Relaxed surfaces of V5S8 (C2/m)

Miller indices refer to the conventional cell with roughly a = 17.5 Å, b = 3.4 Å, c = 8.5 Å, beta = 104.0°. A slab's termination, or an adsorbate's site, needn't be the most stable one. Unless it was free, the lattice is the bulk crystal's, which may come from another functional.

A (20-1) slab (16 S and 10 V atoms, net moment 2.5 μB), relaxed in r2SCAN:
26
Lattice="3.4454 0 0 1.7227 10.6536 0 0 0 26.1343" pbc="T T F"
S 1.723 2.325 7.313
S 3.445 9.793 7.511
V 3.445 0.816 7.805
S 1.723 6.864 8.473
V 1.723 8.995 9.219
S 3.445 4.215 9.511
V 1.723 2.579 9.745
S 3.445 0.844 9.988
V 3.445 6.668 10.096
S 3.445 8.824 10.818
V 3.445 4.149 11.811
S 1.723 5.987 11.84
S 1.723 2.584 12.106
S 3.445 8.07 14.028
S 3.445 4.667 14.295
V 1.723 6.505 14.323
S 1.723 1.829 15.316
V 1.723 3.986 16.038
S 1.723 9.809 16.147
V 3.445 8.075 16.39
S 1.723 6.439 16.624
V 3.445 1.658 16.915
S 3.445 3.79 17.661
V 1.723 9.838 18.329
S 1.723 0.861 18.623
S 3.445 8.329 18.821
